Relaxed structures from a DFT study of the reaction Ga(C2H5)3(g) → Ga(C2H5)2* + C2H5* (dissociative adsorption) at the two atoms of one dimer (bare Si and bare Si) on otherwise H-covered Si(001)-2×1

They can include metastable forms and reference structures, such as a clean host or a free molecule. Learned potentials proposed many of the starting structures, and made any amorphous part.

A slab (C6GaH61Si112), relaxed in r2SCAN+rVV10 with the first 64 atoms held:
180
Lattice="15.3748 0 0 0 15.3748 0 0 0 27.5" pbc="T T F"
H 1.922 0.789 6
H 5.766 0.789 6
H 9.609 0.789 6
H 13.453 0.789 6
H 1.922 3.055 6
H 5.766 3.055 6
H 9.609 3.055 6
H 13.453 3.055 6
H 1.922 4.633 6
H 5.766 4.633 6
H 9.609 4.633 6
H 13.453 4.633 6
H 1.922 6.899 6
H 5.766 6.899 6
H 9.609 6.899 6
H 13.453 6.899 6
H 1.922 8.476 6
H 5.766 8.476 6
H 9.609 8.476 6
H 13.453 8.476 6
H 1.922 10.742 6
H 5.766 10.742 6
H 9.609 10.742 6
H 13.453 10.742 6
H 1.922 12.32 6
H 5.766 12.32 6
H 9.609 12.32 6
H 13.453 12.32 6
H 1.922 14.586 6
H 5.766 14.586 6
H 9.609 14.586 6
H 13.453 14.586 6
Si 1.922 1.922 6.968
Si 5.766 1.922 6.968
Si 9.609 1.922 6.968
Si 13.453 1.922 6.968
Si 1.922 5.766 6.968
Si 5.766 5.766 6.968
Si 9.609 5.766 6.968
Si 13.453 5.766 6.968
Si 1.922 9.609 6.968
Si 5.766 9.609 6.968
Si 9.609 9.609 6.968
Si 13.453 9.609 6.968
Si 1.922 13.453 6.968
Si 5.766 13.453 6.968
Si 9.609 13.453 6.968
Si 13.453 13.453 6.968
Si 0 1.922 8.327
Si 3.844 1.922 8.327
Si 7.687 1.922 8.327
Si 11.531 1.922 8.327
Si 0 5.766 8.327
Si 3.844 5.766 8.327
Si 7.687 5.766 8.327
Si 11.531 5.766 8.327
Si 0 9.609 8.327
Si 3.844 9.609 8.327
Si 7.687 9.609 8.327
Si 11.531 9.609 8.327
Si 0 13.453 8.327
Si 3.844 13.453 8.327
Si 7.687 13.453 8.327
Si 11.531 13.453 8.327
Si 3.875 0 9.682
Si 7.654 0 9.683
Si 11.567 0 9.682
Si 15.343 0 9.685
Si 3.876 3.843 9.683
Si 7.653 3.844 9.684
Si 11.57 3.842 9.679
Si 15.346 3.844 9.685
Si 3.876 7.688 9.685
Si 7.649 7.688 9.687
Si 11.557 7.688 9.688
Si 15.343 7.688 9.685
Si 3.878 11.53 9.684
Si 7.654 11.53 9.685
Si 11.569 11.531 9.68
Si 15.345 11.531 9.685
Si 9.617 3.837 10.947
Si 1.923 0.001 10.96
Si 9.613 0.001 10.951
Si 1.924 3.845 10.962
Si 1.922 7.687 10.962
Si 9.601 7.689 10.967
Si 1.924 11.53 10.961
Si 9.616 11.535 10.95
Si 5.762 0 11.122
Si 13.453 0.001 11.127
Si 5.762 3.844 11.125
Si 13.455 3.841 11.125
Si 5.761 7.688 11.133
Si 13.449 7.688 11.124
Si 5.765 11.528 11.128
Si 13.455 11.535 11.124
Si 1.924 1.922 12.277
Si 9.61 1.92 12.267
Si 1.925 5.766 12.28
Si 9.58 5.755 12.27
Si 1.924 9.609 12.279
Si 9.576 9.618 12.281
Si 1.924 13.453 12.276
Si 9.613 13.456 12.264
Si 5.762 1.921 12.523
Si 13.454 1.922 12.532
Si 5.76 5.762 12.529
Si 13.462 5.766 12.524
Si 5.764 9.611 12.538
Si 13.462 9.61 12.524
Si 5.762 13.454 12.521
Si 13.454 13.454 12.531
Si 7.796 13.456 13.747
Si 0.111 1.922 13.771
Si 3.736 1.923 13.772
Si 7.795 1.92 13.754
Si 11.419 1.923 13.766
Si 11.427 5.727 13.759
Si 0.112 5.764 13.774
Si 3.735 5.768 13.779
Si 7.783 5.782 13.774
Si 0.112 9.611 13.773
Si 3.733 9.609 13.778
Si 7.783 9.588 13.798
Si 11.429 9.656 13.763
Si 0.111 13.454 13.769
Si 3.735 13.451 13.77
Si 11.42 13.457 13.766
Si 10.555 7.691 14.67
Si 0.72 0 14.99
Si 3.129 -0.001 14.989
Si 8.397 -0.001 14.976
Si 10.805 0.003 14.987
Si 0.721 3.842 14.993
Si 3.131 3.844 14.997
Si 8.378 3.843 14.979
Si 10.782 3.831 14.996
Si 0.715 7.688 14.992
Si 3.125 7.689 15.001
Si 0.719 11.534 14.991
Si 3.128 11.532 14.996
Si 8.377 11.542 14.982
Si 10.78 11.552 14.998
Si 8.248 7.673 15.104
H 11.34 0.002 16.38
H 0.181 3.843 16.384
H 3.664 3.843 16.39
H 7.865 3.796 16.377
H 11.332 3.85 16.384
H 0.171 7.688 16.383
H 3.646 7.692 16.399
H 0.178 11.533 16.383
H 3.659 11.535 16.391
H 11.325 11.528 16.387
H 7.866 11.619 16.377
H 0.183 15.373 16.383
H 3.664 15.371 16.383
H 7.856 15.37 16.367
H 10.938 7.64 16.505
H 6.141 9.795 16.597
H 5.623 6.358 17.15
Ga 7.921 7.448 17.579
C 10.997 7.352 17.629
H 6.759 5.142 17.688
H 11.91 6.752 17.65
C 6.158 9.777 17.694
H 9.755 5.611 17.842
C 6.418 6.163 17.879
H 5.343 9.117 18.003
H 8.301 9.993 17.97
H 5.903 10.788 18.031
C 9.748 6.677 18.087
H 11.176 8.32 18.102
C 7.504 9.288 18.229
H 9.69 6.765 19.18
C 5.862 6.273 19.302
H 7.476 9.254 19.325
H 5.033 5.58 19.482
H 5.491 7.279 19.514
H 6.629 6.054 20.05

A slab (C6GaH61Si112), relaxed in r2SCAN+rVV10 with the first 64 atoms held:
180
Lattice="15.3748 0 0 0 15.3748 0 0 0 27.5" pbc="T T F"
H 1.922 0.789 6
H 5.766 0.789 6
H 9.609 0.789 6
H 13.453 0.789 6
H 1.922 3.055 6
H 5.766 3.055 6
H 9.609 3.055 6
H 13.453 3.055 6
H 1.922 4.633 6
H 5.766 4.633 6
H 9.609 4.633 6
H 13.453 4.633 6
H 1.922 6.899 6
H 5.766 6.899 6
H 9.609 6.899 6
H 13.453 6.899 6
H 1.922 8.476 6
H 5.766 8.476 6
H 9.609 8.476 6
H 13.453 8.476 6
H 1.922 10.742 6
H 5.766 10.742 6
H 9.609 10.742 6
H 13.453 10.742 6
H 1.922 12.32 6
H 5.766 12.32 6
H 9.609 12.32 6
H 13.453 12.32 6
H 1.922 14.586 6
H 5.766 14.586 6
H 9.609 14.586 6
H 13.453 14.586 6
Si 1.922 1.922 6.968
Si 5.766 1.922 6.968
Si 9.609 1.922 6.968
Si 13.453 1.922 6.968
Si 1.922 5.766 6.968
Si 5.766 5.766 6.968
Si 9.609 5.766 6.968
Si 13.453 5.766 6.968
Si 1.922 9.609 6.968
Si 5.766 9.609 6.968
Si 9.609 9.609 6.968
Si 13.453 9.609 6.968
Si 1.922 13.453 6.968
Si 5.766 13.453 6.968
Si 9.609 13.453 6.968
Si 13.453 13.453 6.968
Si 0 1.922 8.327
Si 3.844 1.922 8.327
Si 7.687 1.922 8.327
Si 11.531 1.922 8.327
Si 0 5.766 8.327
Si 3.844 5.766 8.327
Si 7.687 5.766 8.327
Si 11.531 5.766 8.327
Si 0 9.609 8.327
Si 3.844 9.609 8.327
Si 7.687 9.609 8.327
Si 11.531 9.609 8.327
Si 0 13.453 8.327
Si 3.844 13.453 8.327
Si 7.687 13.453 8.327
Si 11.531 13.453 8.327
Si 3.874 0 9.682
Si 7.65 -0.001 9.682
Si 11.566 0 9.68
Si 15.343 0 9.683
Si 3.88 3.845 9.686
Si 7.652 3.846 9.686
Si 11.568 3.843 9.679
Si 15.349 3.843 9.682
Si 3.878 7.687 9.688
Si 7.644 7.688 9.689
Si 11.554 7.687 9.688
Si 15.345 7.687 9.684
Si 3.88 11.53 9.686
Si 7.653 11.528 9.687
Si 11.568 11.532 9.679
Si 15.348 11.531 9.682
Si 9.609 15.372 10.946
Si 1.922 0.003 10.958
Si 1.926 3.845 10.96
Si 9.616 3.838 10.95
Si 1.923 7.688 10.963
Si 9.597 7.685 10.968
Si 1.925 11.531 10.96
Si 9.617 11.535 10.951
Si 5.76 0.001 11.123
Si 13.453 0 11.121
Si 13.457 3.836 11.117
Si 5.766 3.851 11.137
Si 5.76 7.688 11.143
Si 13.449 7.686 11.117
Si 5.765 11.525 11.136
Si 13.456 11.539 11.117
Si 1.924 1.924 12.276
Si 9.607 1.915 12.26
Si 1.925 5.765 12.278
Si 9.569 5.758 12.285
Si 1.925 9.611 12.279
Si 9.568 9.613 12.282
Si 1.92 13.456 12.272
Si 9.608 13.456 12.265
Si 5.76 1.921 12.525
Si 13.457 1.92 12.524
Si 13.467 5.762 12.512
Si 13.465 9.611 12.508
Si 5.758 13.455 12.525
Si 13.452 13.456 12.524
Si 5.767 5.769 12.553
Si 5.761 9.608 12.553
Si 11.42 1.913 13.749
Si 0.11 1.923 13.768
Si 3.733 1.926 13.774
Si 7.796 1.92 13.751
Si 11.444 5.707 13.757
Si 0.11 5.761 13.768
Si 3.729 5.77 13.785
Si 7.789 5.797 13.82
Si 0.105 9.613 13.763
Si 3.725 9.611 13.791
Si 7.786 9.581 13.813
Si 11.444 9.662 13.756
Si 0.105 13.458 13.762
Si 3.728 13.454 13.769
Si 7.794 13.457 13.752
Si 11.419 13.456 13.76
Si 10.518 7.686 14.545
Si 0.715 0.001 14.987
Si 3.124 0.001 14.989
Si 8.4 0.001 14.976
Si 10.808 0.001 14.982
Si 0.717 3.842 14.993
Si 3.127 3.846 15.001
Si 8.387 3.833 14.987
Si 10.79 3.81 14.991
Si 0.695 7.689 14.983
Si 3.1 7.688 15.002
Si 0.701 11.537 14.981
Si 3.105 11.54 14.994
Si 8.379 11.542 14.985
Si 10.78 11.553 14.993
Si 8.273 7.693 15.172
H 5.911 9.919 16.283
H 0.176 -0.001 16.379
H 7.862 0.001 16.368
H 11.348 0.005 16.373
H 0.171 3.843 16.382
H 3.66 3.842 16.395
H 7.882 3.756 16.386
H 11.371 3.812 16.362
H 0.149 7.689 16.372
H 3.591 7.68 16.407
H 0.158 11.536 16.372
H 11.339 11.525 16.376
H 3.606 11.565 16.395
H 7.88 11.611 16.385
H 3.657 15.373 16.383
H 5.581 6.322 16.493
H 10.411 6.104 17.063
H 6.553 5.171 17.387
C 6.106 6.168 17.445
C 5.749 9.925 17.37
H 4.854 9.324 17.549
H 5.504 10.957 17.645
Ga 7.56 7.539 17.664
H 9.445 4.959 17.982
H 7.807 10.058 18.03
C 10.042 5.872 18.071
C 6.952 9.381 18.127
H 4.315 5.495 18.522
C 5.118 6.236 18.61
C 9.227 7.026 18.635
H 10.923 5.626 18.674
H 4.645 7.218 18.684
H 9.85 7.922 18.729
H 6.727 9.351 19.201
H 5.617 6.053 19.566
H 8.901 6.782 19.654

A slab (C6GaH61Si112), relaxed in r2SCAN+rVV10 with the first 64 atoms held:
180
Lattice="15.3748 0 0 0 15.3748 0 0 0 27.5" pbc="T T F"
H 1.922 0.789 6
H 5.766 0.789 6
H 9.609 0.789 6
H 13.453 0.789 6
H 1.922 3.055 6
H 5.766 3.055 6
H 9.609 3.055 6
H 13.453 3.055 6
H 1.922 4.633 6
H 5.766 4.633 6
H 9.609 4.633 6
H 13.453 4.633 6
H 1.922 6.899 6
H 5.766 6.899 6
H 9.609 6.899 6
H 13.453 6.899 6
H 1.922 8.476 6
H 5.766 8.476 6
H 9.609 8.476 6
H 13.453 8.476 6
H 1.922 10.742 6
H 5.766 10.742 6
H 9.609 10.742 6
H 13.453 10.742 6
H 1.922 12.32 6
H 5.766 12.32 6
H 9.609 12.32 6
H 13.453 12.32 6
H 1.922 14.586 6
H 5.766 14.586 6
H 9.609 14.586 6
H 13.453 14.586 6
Si 1.922 1.922 6.968
Si 5.766 1.922 6.968
Si 9.609 1.922 6.968
Si 13.453 1.922 6.968
Si 1.922 5.766 6.968
Si 5.766 5.766 6.968
Si 9.609 5.766 6.968
Si 13.453 5.766 6.968
Si 1.922 9.609 6.968
Si 5.766 9.609 6.968
Si 9.609 9.609 6.968
Si 13.453 9.609 6.968
Si 1.922 13.453 6.968
Si 5.766 13.453 6.968
Si 9.609 13.453 6.968
Si 13.453 13.453 6.968
Si 0 1.922 8.327
Si 3.844 1.922 8.327
Si 7.687 1.922 8.327
Si 11.531 1.922 8.327
Si 0 5.766 8.327
Si 3.844 5.766 8.327
Si 7.687 5.766 8.327
Si 11.531 5.766 8.327
Si 0 9.609 8.327
Si 3.844 9.609 8.327
Si 7.687 9.609 8.327
Si 11.531 9.609 8.327
Si 0 13.453 8.327
Si 3.844 13.453 8.327
Si 7.687 13.453 8.327
Si 11.531 13.453 8.327
Si 3.874 0 9.683
Si 7.652 0 9.684
Si 11.564 0 9.683
Si 15.342 0 9.686
Si 3.879 3.844 9.685
Si 7.653 3.845 9.685
Si 11.572 3.842 9.677
Si 15.348 3.843 9.684
Si 3.876 7.687 9.686
Si 7.645 7.687 9.686
Si 11.556 7.688 9.687
Si 15.344 7.687 9.685
Si 3.879 11.531 9.685
Si 7.653 11.529 9.686
Si 11.568 11.532 9.679
Si 15.346 11.532 9.683
Si 9.62 3.832 10.945
Si 1.922 0.002 10.96
Si 1.926 3.845 10.961
Si 1.922 7.687 10.963
Si 9.599 7.686 10.963
Si 1.924 11.533 10.959
Si 9.617 11.537 10.951
Si 9.609 15.373 10.954
Si 5.761 0.001 11.125
Si 13.451 0 11.127
Si 5.764 3.847 11.132
Si 13.457 3.837 11.12
Si 5.759 7.687 11.136
Si 13.449 7.687 11.12
Si 5.764 11.528 11.132
Si 13.455 11.539 11.12
Si 1.923 1.924 12.277
Si 9.608 1.918 12.269
Si 1.928 5.766 12.28
Si 9.577 5.753 12.269
Si 1.921 9.612 12.275
Si 9.567 9.613 12.279
Si 1.921 13.454 12.276
Si 9.606 13.454 12.271
Si 5.761 1.922 12.526
Si 13.454 1.921 12.531
Si 5.761 5.766 12.541
Si 13.467 5.762 12.515
Si 5.759 9.61 12.541
Si 13.464 9.613 12.514
Si 5.759 13.455 12.526
Si 13.452 13.454 12.531
Si 0.11 1.923 13.77
Si 3.733 1.926 13.774
Si 7.794 1.925 13.758
Si 11.418 1.92 13.764
Si 11.44 5.71 13.756
Si 0.111 5.762 13.769
Si 3.732 5.77 13.787
Si 7.791 5.788 13.784
Si 0.108 9.615 13.768
Si 3.726 9.611 13.777
Si 7.778 9.584 13.801
Si 11.437 9.66 13.759
Si 0.109 13.455 13.769
Si 3.731 13.453 13.773
Si 7.791 13.456 13.759
Si 11.416 13.454 13.767
Si 10.508 7.684 14.546
Si 0.717 0.001 14.99
Si 3.126 0.002 14.99
Si 8.396 0.003 14.981
Si 10.805 0.001 14.988
Si 0.718 3.842 14.993
Si 3.128 3.845 15.003
Si 8.376 3.846 14.99
Si 10.779 3.823 15
Si 0.702 7.689 14.984
Si 3.108 7.694 14.996
Si 0.715 11.535 14.991
Si 3.123 11.533 14.997
Si 8.367 11.535 14.992
Si 10.771 11.549 14.999
Si 8.254 7.68 15.131
H 0.179 0.001 16.382
H 3.659 0.002 16.384
H 7.86 0.003 16.373
H 11.341 0.001 16.381
H 0.173 3.844 16.383
H 3.658 3.838 16.397
H 7.866 3.798 16.387
H 11.344 3.848 16.38
H 6.033 5.538 16.44
H 0.159 7.69 16.374
H 3.607 7.711 16.397
H 0.171 11.532 16.381
H 3.652 11.535 16.392
H 11.329 11.52 16.382
H 7.858 11.582 16.39
H 5.988 9.681 16.543
C 6.065 5.998 17.437
H 5.153 6.598 17.516
H 9.589 5.514 17.61
Ga 7.644 7.233 17.596
C 5.958 9.67 17.64
H 10.185 7.141 17.895
H 5.08 9.08 17.918
H 8.091 9.73 18.029
H 5.77 10.7 17.963
C 9.393 6.434 18.172
C 7.234 9.081 18.235
H 5.212 4.23 18.425
H 6.972 4.296 18.464
C 6.068 4.91 18.511
H 7.147 9.04 19.328
H 6.033 5.342 19.515
C 9.441 6.153 19.675
H 8.688 5.42 19.97
H 10.413 5.764 19.998
H 9.251 7.06 20.256
